Relaxed point defects in CuAgSc2O4 (R-3m)

Each is one defect in a periodic cell, named by the atoms that it adds and removes. Nearby atoms may have rearranged, and its site needn't be the most stable one. Unless it was free, the lattice is the bulk crystal's, which may come from another functional.

N in place of one O atom (Ag9Cu9NO35Sc18, charge +1), loosely relaxed in r2SCAN+rVV10:
72
Lattice="-4.7945 -8.3043 0 4.7945 -8.3043 0 -1.5982 0.9227 11.8616" pbc="T T T"
Cu -0.011 -5.578 0.022
Cu -1.575 -2.762 0.055
O -3.573 -10.089 1.662
N -4.462 -8.681 1.727
O -1.607 -13.896 1.791
O -0.036 -11.1 1.812
O 1.609 -8.374 1.788
O -1.52 -8.27 1.822
O -3.175 -5.572 1.812
O 0.076 -5.562 1.843
O -1.543 -2.772 1.903
Sc 3.259 -7.498 2.676
Sc 0.002 -12.958 2.812
Sc 1.58 -10.215 2.812
Sc -1.598 -10.096 2.824
Sc 0.04 -7.443 2.846
Sc -1.574 -4.646 2.79
Sc -3.11 -7.395 2.912
Sc 1.638 -4.816 2.968
Sc -0.068 -1.887 3.259
O -0.012 -14.854 3.782
O -1.661 -11.974 3.769
O 1.59 -12.053 3.855
O -0.017 -9.277 3.859
O 3.107 -9.19 3.918
O 1.713 -6.587 3.851
O -1.512 -6.464 3.885
O 0.074 -3.81 3.906
O -3.121 -9.23 3.998
Ag -1.63 -11.962 5.878
Ag 1.583 -12.015 5.926
Ag -0.015 -9.249 5.934
Ag -4.795 -6.493 5.872
Ag -1.567 -6.458 5.947
Ag 1.635 -6.522 5.924
Ag -3.146 -9.212 6.017
Ag 3.129 -9.212 5.978
Ag 0.028 -3.758 5.978
O -4.798 -6.45 7.942
O -1.616 -11.966 7.955
O -3.212 -9.217 8.037
O -0.011 -9.216 7.995
O -1.609 -6.453 7.997
O 1.569 -6.45 7.972
O -3.199 -3.667 7.989
O -0.016 -3.673 8.02
O -1.619 -0.924 8.017
Sc -1.61 -13.823 8.959
Sc -3.208 -11.065 9.045
Sc -0.011 -11.062 9.015
Sc -4.815 -8.28 9
Sc -1.612 -8.294 9.036
Sc 1.581 -8.292 9.026
Sc -3.209 -5.522 9.002
Sc -0.019 -5.525 9.022
Sc -1.616 -2.764 9.057
O -0.022 -12.918 10.018
O -1.602 -10.149 10.047
O -3.222 -7.36 10.036
O -0.013 -7.372 10.028
O 3.171 -7.337 10.018
O 1.601 -4.619 10.022
O 1.577 -10.138 10.083
O -1.62 -4.616 10.063
O -0.012 -1.835 10.059
Cu -5.031 -9.7 11.793
Cu 0.005 -7.424 11.834
Cu 1.622 -4.705 11.832
Cu -4.772 -4.644 11.841
Cu -1.571 0.874 11.84
Cu -1.577 -10.161 11.858
Cu -3.164 -7.317 11.854

N in place of one O atom (Ag9Cu9NO35Sc18, atomic moments summing to 0.9 μB), loosely relaxed in r2SCAN+rVV10:
72
Lattice="-4.7945 -8.3043 0 4.7945 -8.3043 0 -1.5982 0.9227 11.8616" pbc="T T T"
Cu 1.606 -13.812 0
Cu -0.021 -5.525 0.022
N -4.794 -8.301 1.726
O -1.608 -13.8 1.808
O -3.178 -11.091 1.804
O 0.002 -11.062 1.808
O -1.575 -8.295 1.811
O 1.571 -8.297 1.815
O -3.188 -5.498 1.817
O -0.007 -5.526 1.836
O -1.621 -2.787 1.817
Sc -0.004 -12.911 2.847
Sc -1.602 -10.141 2.84
Sc 1.598 -10.138 2.849
Sc -3.214 -7.375 2.809
Sc 3.209 -7.371 2.8
Sc 0 -1.84 2.8
Sc -0.002 -7.373 2.871
Sc -1.603 -4.609 2.882
Sc 1.598 -4.609 2.871
O -3.199 -9.223 3.846
O 3.199 -9.217 3.845
O -0.004 -14.749 3.861
O -1.594 -11.98 3.873
O 1.585 -11.98 3.881
O -0.006 -9.227 3.875
O -1.606 -6.457 3.882
O 1.601 -6.454 3.873
O 0 -3.697 3.882
Ag 0.002 -14.753 5.915
Ag -1.596 -11.984 5.929
Ag 1.594 -11.99 5.94
Ag -3.197 -9.225 5.905
Ag -0.005 -9.227 5.93
Ag 3.197 -9.226 5.904
Ag -1.605 -6.458 5.938
Ag 1.601 -6.456 5.926
Ag -0.001 -3.688 5.937
O -1.596 -11.99 7.992
O -3.193 -9.226 7.973
O -0.001 -9.227 7.991
O -4.786 -6.452 7.98
O -1.598 -6.454 8.002
O 1.588 -6.453 7.989
O -3.195 -3.692 8.002
O -0.003 -3.693 7.999
O -1.6 -0.931 7.972
Sc -1.598 -13.842 8.991
Sc -3.199 -11.068 9.002
Sc 0.003 -11.072 9.013
Sc -4.796 -8.305 8.98
Sc -1.601 -8.304 9.005
Sc 1.601 -8.305 8.994
Sc -3.197 -5.536 9.019
Sc -0.003 -5.534 9.023
Sc -1.598 -2.766 9.012
O -0.008 -12.922 10.04
O -1.6 -10.151 10.035
O 1.599 -10.145 10.039
O -3.205 -7.39 10.034
O 0.002 -7.389 10.038
O 3.2 -7.384 10.011
O 1.605 -4.613 10.033
O 0 -1.838 10.027
O -1.603 -4.612 10.061
Cu -4.78 -10.167 11.847
Cu -6.377 -7.381 11.837
Cu -3.195 -12.879 11.852
Cu 1.582 -10.17 11.86
Cu -1.586 -10.149 11.854
Cu -3.169 -7.388 11.855
Cu -0.036 -7.395 11.86

N in place of one O atom (Ag9Cu9NO35Sc18, charge -1), loosely relaxed in r2SCAN+rVV10:
72
Lattice="-4.7945 -8.3043 0 4.7945 -8.3043 0 -1.5982 0.9227 11.8616" pbc="T T T"
Cu -1.593 -8.28 0.028
Cu 4.782 -8.297 0.027
Cu 1.58 -2.784 0.03
O -1.606 -13.844 1.792
O -3.195 -11.075 1.843
O 0.001 -11.068 1.807
O -4.795 -8.298 1.841
O -1.592 -8.296 1.841
O 1.602 -8.289 1.788
O -3.194 -5.537 1.799
O 0.013 -5.54 1.789
O -1.592 -2.763 1.799
Sc 0.005 -12.917 2.802
Sc 1.601 -10.149 2.799
Sc 0.003 -7.383 2.841
Sc 3.199 -7.381 2.843
Sc -1.6 -4.61 2.796
Sc 1.601 -4.613 2.844
Sc -1.627 -10.129 2.93
Sc -3.194 -7.417 2.933
Sc 0.033 -1.825 2.932
O 1.601 -11.993 3.85
O -0.028 -14.731 3.871
O -1.582 -12.034 3.868
O 0.047 -9.216 3.867
O 3.154 -9.217 3.87
O 1.6 -6.459 3.865
O -1.564 -6.425 3.863
O -0.014 -3.732 3.864
N -3.195 -9.226 3.963
Ag -1.6 -11.991 5.927
Ag 1.6 -11.996 5.909
Ag -0.003 -9.222 5.926
Ag -4.794 -6.468 5.932
Ag -1.597 -6.466 5.92
Ag 1.603 -6.459 5.92
Ag 0.006 -3.684 5.921
Ag -1.589 -0.917 5.93
Ag -3.196 -9.223 5.967
O -1.603 -11.996 7.995
O -3.205 -9.222 8.037
O -0.001 -9.221 7.994
O -4.795 -6.471 8.002
O -1.6 -6.464 7.987
O 1.604 -6.461 7.984
O -3.192 -3.692 7.979
O 0.005 -3.684 7.987
O -1.586 -0.915 8.001
Sc -1.597 -13.846 9.014
Sc -3.201 -11.066 9.022
Sc 0.001 -11.072 9
Sc -1.607 -8.303 9.019
Sc 1.605 -8.303 9.011
Sc -3.195 -5.543 9.007
Sc 0 -5.535 8.992
Sc -1.592 -2.765 9.006
Sc -4.792 -8.306 9.051
O 0.003 -12.919 10.022
O -1.59 -10.155 10.034
O 1.599 -10.154 10.021
O 0.003 -7.378 10.015
O -1.598 -4.615 10.014
O 1.595 -4.62 10.019
O -3.193 -7.371 10.064
O 3.189 -7.379 10.06
O -0.009 -1.855 10.065
Cu 0.002 -7.375 11.833
Cu -4.788 -4.607 11.845
Cu -1.604 -4.609 11.833
Cu 1.594 -4.614 11.836
Cu -3.199 -1.855 11.844
Cu -1.583 -10.159 11.855

One O vacancy (Ag9Cu9O35Sc18, charge +2), loosely relaxed in r2SCAN+rVV10:
71
Lattice="-4.7945 -8.3043 0 4.7945 -8.3043 0 -1.5982 0.9227 11.8616" pbc="T T T"
Cu -1.578 -13.836 0.034
Cu -3.199 -11.007 0.03
Cu -4.738 -8.338 0.007
Cu -1.659 -8.326 0.031
Cu 1.61 -8.322 0.036
Cu -0.015 -5.529 0.036
O 0.098 -11.125 1.796
O -3.197 -5.424 1.787
O -1.697 -2.82 1.787
O -1.577 -13.828 1.868
O -3.197 -11.017 1.866
O -4.747 -8.33 1.851
O -1.648 -8.331 1.867
O 1.597 -8.325 1.87
O -0.022 -5.523 1.87
Sc -1.452 -10.234 2.622
Sc -3.199 -7.209 2.617
Sc -0.151 -1.93 2.618
Sc -0.004 -12.921 2.948
Sc -0.001 -7.378 2.864
Sc 3.196 -7.379 2.859
Sc -1.596 -4.614 2.948
Sc 1.597 -4.617 2.863
Sc 1.599 -10.142 2.952
O 0.061 -14.807 3.859
O 1.596 -11.995 3.929
O -1.607 -11.921 3.853
O -0.069 -9.259 3.857
O 3.267 -9.257 3.86
O -1.664 -6.499 3.863
O 1.598 -6.459 3.885
O 0.005 -3.615 3.861
Ag -1.655 -11.914 5.918
Ag -3.202 -9.219 5.852
Ag -0.104 -9.232 5.918
Ag -4.729 -6.533 5.93
Ag -1.659 -6.526 5.939
Ag 1.595 -6.445 5.947
Ag 0.045 -3.613 5.937
Ag -1.496 -0.932 5.927
Ag -3.19 -3.705 5.975
O -1.619 -11.99 7.965
O -3.195 -9.225 8.007
O -0.018 -9.209 7.962
O -4.787 -6.468 7.981
O -1.598 -6.464 7.995
O 1.588 -6.451 7.99
O -3.182 -3.699 8
O 0.004 -3.688 7.994
O -1.585 -0.922 7.977
Sc -1.605 -13.84 9.003
Sc -3.201 -11.067 9.039
Sc -0.004 -11.069 8.97
Sc -4.787 -8.308 9.029
Sc -1.605 -8.302 9.043
Sc 1.594 -8.298 8.998
Sc -3.192 -5.539 9.03
Sc -0.001 -5.536 9.042
Sc -1.593 -2.77 9.031
O -0.01 -12.91 10.011
O -1.58 -10.162 10.03
O 1.586 -10.145 10.011
O 3.189 -7.383 10.048
O -3.202 -7.374 10.079
O 0.007 -7.388 10.073
O -1.598 -4.615 10.074
O 1.605 -4.618 10.071
O -0.01 -1.847 10.077
Cu -0.002 -12.845 11.819
Cu -1.527 -10.192 11.832
Cu 1.531 -10.179 11.819

One O vacancy (Ag9Cu9O35Sc18, charge +1, atomic moments summing to 0.5 μB), relaxed in r2SCAN+rVV10:
71
Lattice="-4.7945 -8.3043 0 4.7945 -8.3043 0 -1.5982 0.9227 11.8616" pbc="T T T"
Cu -1.577 -13.829 0.016
Cu -3.196 -11.002 0.028
Cu -4.729 -8.341 0.025
Cu -1.663 -8.333 0.03
Cu 1.598 -8.327 0.019
Cu -0.015 -5.527 0.03
O -1.588 -13.832 1.843
O 0.036 -11.092 1.802
O 1.596 -8.313 1.846
O -3.195 -5.493 1.809
O -1.638 -2.79 1.806
O -3.198 -11.012 1.87
O -4.742 -8.331 1.869
O -1.653 -8.33 1.872
O -0.013 -5.527 1.854
Sc -1.5 -10.205 2.74
Sc -0.103 -1.901 2.742
Sc -3.199 -7.265 2.751
Sc -0.005 -12.918 2.896
Sc 1.597 -10.143 2.904
Sc 0.001 -7.379 2.856
Sc 3.193 -7.378 2.851
Sc -1.596 -4.613 2.908
Sc 1.598 -4.615 2.854
O 0.016 -14.769 3.863
O -1.597 -11.97 3.856
O 1.594 -11.993 3.899
O -0.023 -9.241 3.857
O 3.214 -9.239 3.862
O -1.621 -6.467 3.867
O 1.597 -6.459 3.875
O -0.002 -3.665 3.864
Ag -3.197 -9.225 5.695
Ag -1.635 -11.938 5.923
Ag -0.081 -9.229 5.925
Ag -4.755 -6.513 5.935
Ag -1.642 -6.511 5.94
Ag 1.598 -6.452 5.943
Ag 0.033 -3.629 5.937
Ag -1.518 -0.928 5.935
Ag -3.192 -3.699 5.96
O -3.199 -9.223 7.945
O -1.605 -11.997 7.976
O -0.002 -9.217 7.977
O -4.789 -6.46 7.995
O -1.6 -6.455 7.999
O 1.595 -6.455 7.998
O -3.185 -3.697 8.002
O -0.004 -3.69 7.997
O -1.594 -0.924 7.993
Sc -1.602 -13.841 9.02
Sc -3.199 -11.056 8.998
Sc -0.003 -11.07 8.987
Sc -4.779 -8.313 9.003
Sc -1.614 -8.31 9
Sc 1.597 -8.3 9.018
Sc -3.193 -5.539 9.035
Sc 0 -5.536 9.037
Sc -1.593 -2.768 9.034
O -0.006 -12.912 10.028
O -1.594 -10.154 10.022
O 1.589 -10.15 10.025
O -3.198 -7.386 10.07
O -0.005 -7.39 10.058
O 3.199 -7.386 10.062
O -1.597 -4.614 10.071
O 1.602 -4.608 10.055
O 0.003 -1.845 10.068
Cu -0.002 -12.881 11.84
Cu -1.561 -10.171 11.833
Cu 1.561 -10.164 11.837

One Ag vacancy (Ag8Cu9O36Sc18, charge -1), loosely relaxed in r2SCAN+rVV10:
71
Lattice="-4.7945 -8.3043 0 4.7945 -8.3043 0 -1.5982 0.9227 11.8616" pbc="T T T"
Cu 4.783 -8.303 0.005
Cu -3.187 -5.529 0.004
Cu -0.014 -5.528 0.001
Cu -1.6 -2.78 0.005
O -1.604 -13.841 1.814
O -3.197 -11.087 1.82
O -0.01 -11.061 1.81
O -4.807 -8.294 1.825
O -1.581 -8.292 1.814
O 1.6 -8.295 1.814
O -3.192 -5.547 1.824
O 0.007 -5.535 1.822
O -1.583 -2.76 1.825
Sc 0.003 -12.913 2.817
Sc 1.599 -10.151 2.822
Sc -0.002 -7.382 2.848
Sc -1.598 -4.609 2.832
Sc -1.636 -10.124 2.896
Sc -3.192 -7.427 2.902
Sc 3.2 -7.38 2.85
Sc 1.6 -4.608 2.852
Sc 0.042 -1.821 2.905
O -0.005 -14.751 3.868
O -1.591 -12.003 3.868
O 1.596 -11.994 3.857
O -3.193 -9.227 3.865
O 0.013 -9.226 3.868
O 3.184 -9.224 3.872
O -1.589 -6.45 3.872
O 1.599 -6.459 3.875
O -0.002 -3.7 3.876
Ag -0.02 -14.729 5.929
Ag -1.573 -12.029 5.929
Ag 1.6 -11.993 5.919
Ag 0.041 -9.227 5.925
Ag 3.158 -9.228 5.929
Ag 1.6 -6.461 5.942
Ag -1.574 -6.426 5.929
Ag -0.019 -3.725 5.934
O -1.589 -12.007 7.989
O -3.196 -9.226 8
O 0.017 -9.23 7.982
O 1.602 -6.461 8.006
O -4.798 -6.45 7.989
O -1.59 -6.447 7.986
O -3.192 -3.692 7.984
O -0.007 -3.703 7.989
O -1.609 -0.925 7.986
Sc -1.597 -13.845 9.041
Sc 0.001 -11.073 9.006
Sc -3.198 -11.032 8.958
Sc -4.761 -8.328 8.96
Sc -1.63 -8.325 8.953
Sc 1.601 -8.306 9.037
Sc -3.194 -5.541 9.008
Sc 0.003 -5.54 9.036
Sc -1.593 -2.767 9.01
O 0.01 -12.916 10.043
O -1.584 -10.159 10.029
O 1.599 -10.161 10.043
O -3.196 -7.37 10.032
O -0.009 -7.393 10.035
O 3.207 -7.392 10.046
O -1.605 -4.612 10.041
O 1.6 -4.603 10.036
O -0.014 -1.855 10.038
Cu -1.583 -10.158 11.849
Cu -3.194 -12.906 11.854
Cu -3.187 -7.351 11.854
Cu -0.007 -7.392 11.853
Cu -0.025 -1.866 11.86

One Cu vacancy (Ag9Cu8O36Sc18, charge -1), loosely relaxed in r2SCAN+rVV10:
71
Lattice="-4.7945 -8.3043 0 4.7945 -8.3043 0 -1.5982 0.9227 11.8616" pbc="T T T"
Cu 3.111 -11.206 0.002
Cu 1.451 -8.312 0.004
Cu -0.013 -5.529 0.027
Cu 3.119 -5.407 0.001
O -1.61 -13.824 1.818
O -3.187 -11.089 1.815
O 0.002 -11.072 1.8
O -4.8 -8.302 1.827
O -1.578 -8.303 1.812
O 1.578 -8.305 1.821
O -3.188 -5.516 1.813
O -0.001 -5.535 1.85
O -1.612 -2.782 1.818
Sc -0.002 -12.921 2.834
Sc -1.599 -10.151 2.831
Sc 1.597 -10.15 2.84
Sc -3.243 -7.406 2.767
Sc 3.236 -7.407 2.779
Sc -0.004 -1.796 2.77
Sc 0 -7.382 2.874
Sc -1.601 -4.614 2.871
Sc 1.598 -4.615 2.875
O -0.002 -14.747 3.864
O -1.589 -11.989 3.873
O 1.585 -11.992 3.873
O -3.182 -9.236 3.853
O -0.004 -9.239 3.874
O 3.179 -9.236 3.867
O -1.618 -6.47 3.867
O 1.612 -6.469 3.881
O -0.002 -3.672 3.868
Ag 0.006 -14.752 5.929
Ag -1.594 -11.999 5.934
Ag -3.196 -9.226 5.914
Ag 0.006 -9.228 5.935
Ag -1.605 -6.458 5.925
Ag 1.598 -6.46 5.946
Ag -3.197 -3.691 5.931
Ag -0.004 -3.685 5.926
Ag -1.605 -0.933 5.934
O -1.597 -12.011 7.991
O -3.208 -9.218 7.978
O 0.016 -9.217 7.991
O -4.78 -6.449 7.996
O -1.596 -6.446 7.985
O 1.583 -6.45 8.008
O -3.184 -3.693 7.989
O -0.011 -3.696 7.987
O -1.599 -0.937 8
Sc -3.197 -11.07 8.985
Sc 0.001 -11.07 8.99
Sc -1.599 -8.303 8.986
Sc -3.196 -5.536 9.021
Sc -0.001 -5.535 9.03
Sc -1.597 -2.765 9.027
Sc -1.597 -13.884 9.089
Sc -4.83 -8.282 9.08
Sc 1.637 -8.281 9.093
O 0.013 -12.903 10.043
O -1.599 -10.15 10.012
O 1.589 -10.17 10.048
O -3.177 -7.38 10.04
O -0.023 -7.382 10.049
O 3.2 -7.384 10.025
O 1.586 -4.596 10.046
O 0.01 -1.862 10.043
O -1.601 -4.613 10.061
Cu -1.587 -10.155 11.834
Cu -4.718 -10.278 11.859
Cu -3.051 -7.374 11.856
Cu -4.71 -4.479 11.858

One Sc vacancy (Ag9Cu9O36Sc17, charge -3), loosely relaxed in r2SCAN+rVV10:
71
Lattice="-4.7945 -8.3043 0 4.7945 -8.3043 0 -1.5982 0.9227 11.8616" pbc="T T T"
Cu 0.016 -11.082 0.033
Cu 4.717 -8.258 0.028
Cu -1.504 -8.249 0.032
Cu -3.192 -5.523 0.026
Cu 1.602 -2.874 0.034
Cu -1.608 -2.777 0.024
O -1.591 -13.826 1.795
O -4.774 -8.31 1.842
O 1.591 -8.314 1.795
O -0.004 -5.532 1.804
O -1.603 -2.767 1.849
O -3.184 -11.06 1.853
O -0.004 -11.068 1.86
O -1.604 -8.315 1.852
O -3.197 -5.53 1.851
Sc 0.003 -7.383 2.824
Sc 3.197 -7.381 2.796
Sc -1.595 -4.614 2.85
Sc 1.601 -4.615 2.824
Sc 0.003 -1.844 2.844
Sc -0.005 -12.918 2.859
Sc -1.599 -10.148 2.878
Sc 1.597 -10.144 2.86
Sc -3.195 -7.383 2.852
O -0.014 -14.775 3.842
O 3.202 -9.209 3.84
O 1.605 -6.463 3.832
O -1.605 -12.006 3.88
O 1.599 -11.996 3.879
O -3.21 -9.221 3.86
O 0.007 -9.215 3.88
O -1.588 -6.459 3.854
O 0.005 -3.697 3.853
Ag -0.004 -14.737 5.905
Ag -3.177 -9.241 5.915
Ag 3.174 -9.238 5.903
Ag -1.591 -6.458 5.922
Ag 1.599 -6.462 5.906
Ag 0.002 -3.695 5.921
Ag -1.597 -12 5.968
Ag 0.003 -9.227 5.969
Ag -3.198 -3.692 5.968
O -3.006 -9.333 7.891
O 1.59 -6.453 7.944
O -4.79 -6.261 7.888
O -1.785 -1.033 7.881
O -1.595 -11.995 8.014
O 0.001 -9.231 8.013
O -1.584 -6.454 7.955
O -3.195 -3.693 8.014
O 0.004 -3.703 7.954
Sc -1.551 -13.917 9.006
Sc 0.003 -11.074 8.997
Sc -3.236 -10.998 9.012
Sc -1.678 -8.309 9.013
Sc 1.685 -8.307 9.004
Sc -3.238 -5.611 9.01
Sc 0.002 -5.538 9.039
Sc -1.554 -2.694 9.009
O 0.005 -7.389 10.008
O -1.601 -4.612 10.011
O 1.606 -4.615 10.007
O 0.001 -12.915 10.081
O -1.588 -10.159 10.088
O 1.594 -10.156 10.08
O -3.008 -7.278 10.128
O 3.017 -7.282 10.123
O 0.001 -2.046 10.126
Cu -3.191 -12.907 11.817
Cu -0.004 -7.39 11.817
Cu -1.608 -4.605 11.824

One interstitial O atom (Ag9Cu9O37Sc18, charge -2), relaxed in r2SCAN+rVV10:
73
Lattice="-4.7945 -8.3043 0 4.7945 -8.3043 0 -1.5982 0.9227 11.8616" pbc="T T T"
Cu -1.571 -13.823 0.032
Cu 1.592 -8.337 0.032
Cu -3.162 -5.492 0.029
Cu -0.063 -5.515 0.042
Cu -1.613 -2.804 0.032
Cu 0 -0.019 0.023
O -1.584 -10.153 0.357
O 0.23 -11.203 1.835
O -4.8 -8.304 1.846
O -1.592 -8.044 1.836
O 1.375 -2.898 1.839
O -1.601 -13.841 1.852
O 1.597 -8.302 1.854
O -3.196 -5.535 1.863
O -0.001 -5.538 1.872
O -1.6 -2.765 1.867
Sc -1.595 -10.151 2.341
Sc 3.194 -7.384 2.837
Sc -1.6 -4.614 2.845
Sc 0.007 -12.91 2.897
Sc 1.592 -10.162 2.904
Sc -3.186 -7.381 2.89
Sc -0.014 -7.381 2.911
Sc 1.587 -4.605 2.904
Sc 0.004 -1.859 2.899
O -1.598 -11.929 3.791
O -3.139 -9.259 3.785
O -0.061 -9.263 3.797
O -0.017 -14.776 3.913
O 1.623 -12.013 3.95
O 3.197 -9.205 3.918
O 1.617 -6.47 3.923
O -1.606 -6.429 3.95
O -0.031 -3.705 3.95
Ag -1.597 -11.945 5.859
Ag -3.147 -9.254 5.852
Ag -0.043 -9.252 5.863
Ag -0.007 -14.755 5.957
Ag 3.187 -9.225 5.962
Ag 1.597 -6.459 5.967
Ag -1.596 -6.43 5.977
Ag -3.178 -3.705 5.979
Ag -0.023 -3.71 5.979
O -1.604 -12.013 7.941
O -3.197 -9.226 7.934
O 0.015 -9.213 7.942
O 1.588 -6.453 8.022
O -4.804 -6.446 8.005
O -1.58 -6.439 8.021
O -3.18 -3.697 8.021
O -0.009 -3.713 8.021
O -1.615 -0.92 8.008
Sc -1.598 -13.832 9.027
Sc -3.193 -11.065 9
Sc -0.004 -11.069 9.002
Sc -4.788 -8.307 9.011
Sc -1.602 -8.311 8.999
Sc 1.592 -8.307 9.028
Sc -3.199 -5.537 9.084
Sc 0 -5.535 9.076
Sc -1.598 -2.763 9.088
O -0.023 -12.906 10.045
O -1.576 -10.164 9.964
O 1.573 -10.137 10.048
O -3.195 -7.381 9.98
O 0 -1.847 9.982
O -0.011 -7.404 10.064
O 3.199 -7.386 10.052
O -1.592 -4.618 10.071
O 1.613 -4.596 10.064
Cu -1.449 -10.231 11.826
Cu -3.183 -7.234 11.832
Cu -0.127 -1.9 11.836

One interstitial O atom (Ag9Cu9O37Sc18, charge -1, atomic moments summing to 1 μB), relaxed in r2SCAN+rVV10:
73
Lattice="-4.7945 -8.3043 0 4.7945 -8.3043 0 -1.5982 0.9227 11.8616" pbc="T T T"
Cu 3.18 -11.085 0.026
Cu 1.597 -8.322 0.034
Cu 4.768 -8.287 0.031
Cu 3.209 -5.566 0.037
Cu -3.174 -5.527 0.022
Cu -0.048 -5.548 0.042
O -1.599 -10.296 0.315
O 0.217 -11.174 1.829
O -1.592 -8.116 1.828
O -3.2 -5.538 1.849
O 1.387 -2.873 1.839
O -1.601 -13.831 1.853
O -4.797 -8.306 1.851
O 1.599 -8.306 1.854
O 0.008 -5.539 1.863
O -1.596 -2.755 1.854
Sc -1.594 -10.171 2.412
Sc 3.195 -7.376 2.837
Sc -1.599 -4.614 2.834
Sc 0.011 -12.913 2.901
Sc 1.601 -10.155 2.92
Sc -3.18 -7.387 2.888
Sc -0.014 -7.388 2.902
Sc 1.588 -4.61 2.918
Sc -0.002 -1.851 2.923
O -1.594 -11.922 3.794
O -3.132 -9.264 3.796
O -0.063 -9.268 3.801
O -0.007 -14.771 3.903
O 1.627 -12.014 3.934
O 3.197 -9.2 3.919
O 1.61 -6.469 3.918
O -1.602 -6.432 3.928
O -0.033 -3.708 3.94
Ag -1.602 -11.941 5.867
Ag -3.148 -9.255 5.865
Ag -0.038 -9.245 5.867
Ag -0.004 -14.754 5.952
Ag 3.189 -9.211 5.962
Ag 1.597 -6.457 5.968
Ag -1.594 -6.43 5.968
Ag -3.18 -3.708 5.968
Ag -0.012 -3.707 5.975
O -3.201 -9.229 7.946
O 0.021 -9.208 7.945
O -1.612 -12.001 7.951
O -4.804 -6.441 8.005
O -1.582 -6.431 8.016
O 1.589 -6.449 8.028
O -3.186 -3.702 8.008
O 0.003 -3.703 8.021
O -1.617 -0.912 8.007
Sc -1.599 -13.827 9.027
Sc -3.193 -11.057 9.018
Sc -0.001 -11.066 8.971
Sc -4.791 -8.299 9.005
Sc -1.6 -8.303 8.98
Sc 1.593 -8.3 9.042
Sc -1.604 -2.765 9.03
Sc -3.2 -5.536 9.075
Sc -0.001 -5.529 9.072
O -0.017 -12.892 10.05
O -1.557 -10.153 9.982
O -3.192 -7.383 9.983
O -0.028 -1.846 10.002
O 1.58 -10.151 10.052
O -0.016 -7.398 10.067
O 3.201 -7.378 10.063
O -1.598 -4.6 10.076
O 1.61 -4.592 10.073
Cu -1.443 -10.161 11.839
Cu -3.176 -7.306 11.832
Cu -0.139 -1.856 11.854

One interstitial Ag atom (Ag10Cu9O36Sc18, charge +1), loosely relaxed in r2SCAN+rVV10:
73
Lattice="-4.7945 -8.3043 0 4.7945 -8.3043 0 -1.5982 0.9227 11.8616" pbc="T T T"
Cu 0.512 -11.369 0.003
Cu 1.614 -8.306 0.041
Cu 4.769 -8.304 0.043
Cu -1.6 -7.717 0.013
Cu 3.194 -5.561 0.043
Cu -3.15 -5.512 0.002
Cu -0.034 -5.515 0.012
Cu 1.1 -3.055 0.018
Cu -1.597 -2.796 0.002
O -3.239 -11.092 1.81
O 0.037 -11.092 1.793
O -1.601 -8.255 1.806
O -3.193 -5.538 1.823
O 0.002 -5.535 1.833
O -1.593 -2.766 1.824
O -1.605 -13.84 1.854
O -4.793 -8.306 1.857
O 1.594 -8.3 1.853
Sc -0.001 -12.92 2.863
Sc -1.601 -10.152 2.859
Sc 1.6 -10.15 2.863
Sc -3.199 -7.378 2.88
Sc -0.002 -7.377 2.879
Sc 3.194 -7.382 2.87
Sc -1.597 -4.614 2.866
Sc 1.594 -4.614 2.883
Sc -0.004 -1.847 2.885
O 0 -14.759 3.89
O -1.596 -11.977 3.868
O 1.6 -11.998 3.864
O -3.179 -9.237 3.882
O -0.019 -9.239 3.863
O 3.19 -9.232 3.892
O -1.601 -6.453 3.891
O 1.593 -6.458 3.9
O -0.009 -3.695 3.895
Ag -0.009 -14.767 5.949
Ag -1.606 -11.994 5.933
Ag 1.6 -11.994 5.909
Ag -0.005 -9.221 5.929
Ag -1.59 -6.459 5.948
Ag -3.19 -9.231 5.959
Ag 3.195 -9.217 5.951
Ag 1.596 -6.458 5.963
Ag 0.004 -3.699 5.951
O -1.612 -12.006 7.999
O -3.198 -9.225 8.044
O 0.003 -9.208 7.994
O -4.81 -6.464 8.01
O -1.579 -6.462 8.007
O 1.597 -6.456 8.027
O -3.193 -3.688 7.962
O 0.013 -3.701 8.009
O -1.597 -0.906 8.01
Sc -3.196 -11.093 9.017
Sc 0.007 -11.075 8.972
Sc -4.811 -8.293 9.026
Sc -1.58 -8.293 9.014
Sc 1.596 -8.297 9.044
Sc -3.193 -5.525 8.979
Sc -1.604 -2.773 8.985
Sc -1.605 -13.842 9.05
Sc 0.005 -5.538 9.055
O 0.013 -12.908 10.04
O 1.595 -10.164 10.039
O -1.612 -4.607 10.05
O -1.547 -10.181 10.06
O -0.007 -7.389 10.083
O 3.199 -7.386 10.084
O -3.194 -7.319 10.068
O 1.599 -4.607 10.086
O -0.05 -1.876 10.073
Ag -3.186 -9.224 11.737
